Relaxed structures from a DFT study of gaseous LaMe2; name: dimethyllanthanum

They can include metastable forms and fragments. An ion may have rearranged or come apart. Learned potentials proposed many of the starting structures.

The neutral form of LaMe2 (2 C, 6 H and 1 La atoms, doublet), relaxed in ωB97X-D3(BJ):
9
pbc="F F F"
La -1.416 -0.123 0.206
C -0.336 1.211 -1.592
H -0.632 0.872 -2.598
H 0.763 1.174 -1.568
H -0.607 2.279 -1.538
C 0.337 -1.211 1.592
H 0.279 -0.909 2.65
H 0.252 -2.311 1.583
H 1.362 -0.982 1.265

The cation of LaMe2 (2 C, 6 H and 1 La atoms, charge +1, singlet), relaxed in ωB97X-D3(BJ):
9
pbc="F F F"
La -1.444 -0.135 0.203
C -0.326 1.146 -1.497
H -0.586 0.817 -2.516
H 0.769 1.08 -1.421
H -0.576 2.218 -1.454
C 0.31 -1.147 1.499
H 0.286 -0.843 2.557
H 0.256 -2.247 1.502
H 1.311 -0.887 1.126

The anion of LaMe2 (2 C, 6 H and 1 La atoms, charge -1, singlet), relaxed in ωB97X-D3(BJ):
9
pbc="F F F"
La -1.366 -0.129 0.191
C -0.334 1.264 -1.653
H -0.676 0.91 -2.641
H 0.767 1.273 -1.686
H -0.656 2.317 -1.567
C 0.367 -1.26 1.648
H 0.249 -0.949 2.701
H 0.23 -2.356 1.628
H 1.418 -1.069 1.379
